Relaxed surfaces of TaV2C (Cmcm)

Miller indices refer to the conventional cell with roughly a = 3.1 Å, b = 8.9 Å, c = 7.0 Å. A slab's termination, or an adsorbate's site, needn't be the most stable one. Unless it was free, the lattice is the bulk crystal's, which may come from another functional.

A (041) slab (10 C, 10 Ta and 20 V atoms), relaxed in r2SCAN:
40
Lattice="3.0767 0 0 1.5383 14.5522 0 0 0 24.6506" pbc="T T F"
V 1.538 12.689 7.494
V 1.538 1.721 7.863
C 3.077 0.389 7.974
Ta 3.077 7.752 8.131
V 1.538 10.078 8.236
Ta 3.077 4.1 8.306
C 3.077 11.618 8.654
V 3.077 13.834 8.814
V 1.538 6.013 9.494
C 1.538 8.329 9.731
V 3.077 9.845 10.029
Ta 3.077 1.183 10.116
V 1.538 3.485 10.316
Ta 1.538 12.131 10.402
C 3.077 5 10.702
V 3.077 7.269 10.883
V 3.077 13.983 11.652
C 1.538 1.734 11.884
V 3.077 3.248 12.15
Ta 1.538 9.105 12.161
Ta 1.538 5.546 12.489
V 3.077 11.403 12.5
C 1.538 12.917 12.767
V 3.077 0.669 12.999
V 3.077 7.382 13.767
C 3.077 9.651 13.949
Ta 1.538 2.521 14.249
V 1.538 11.167 14.334
Ta 3.077 13.468 14.534
V 3.077 4.806 14.621
C 1.538 6.323 14.92
V 1.538 8.639 15.156
V 3.077 0.818 15.837
C 3.077 3.034 15.997
Ta 3.077 10.552 16.344
V 1.538 4.573 16.414
Ta 3.077 6.899 16.519
C 3.077 14.262 16.676
V 1.538 12.931 16.787
V 1.538 1.963 17.157
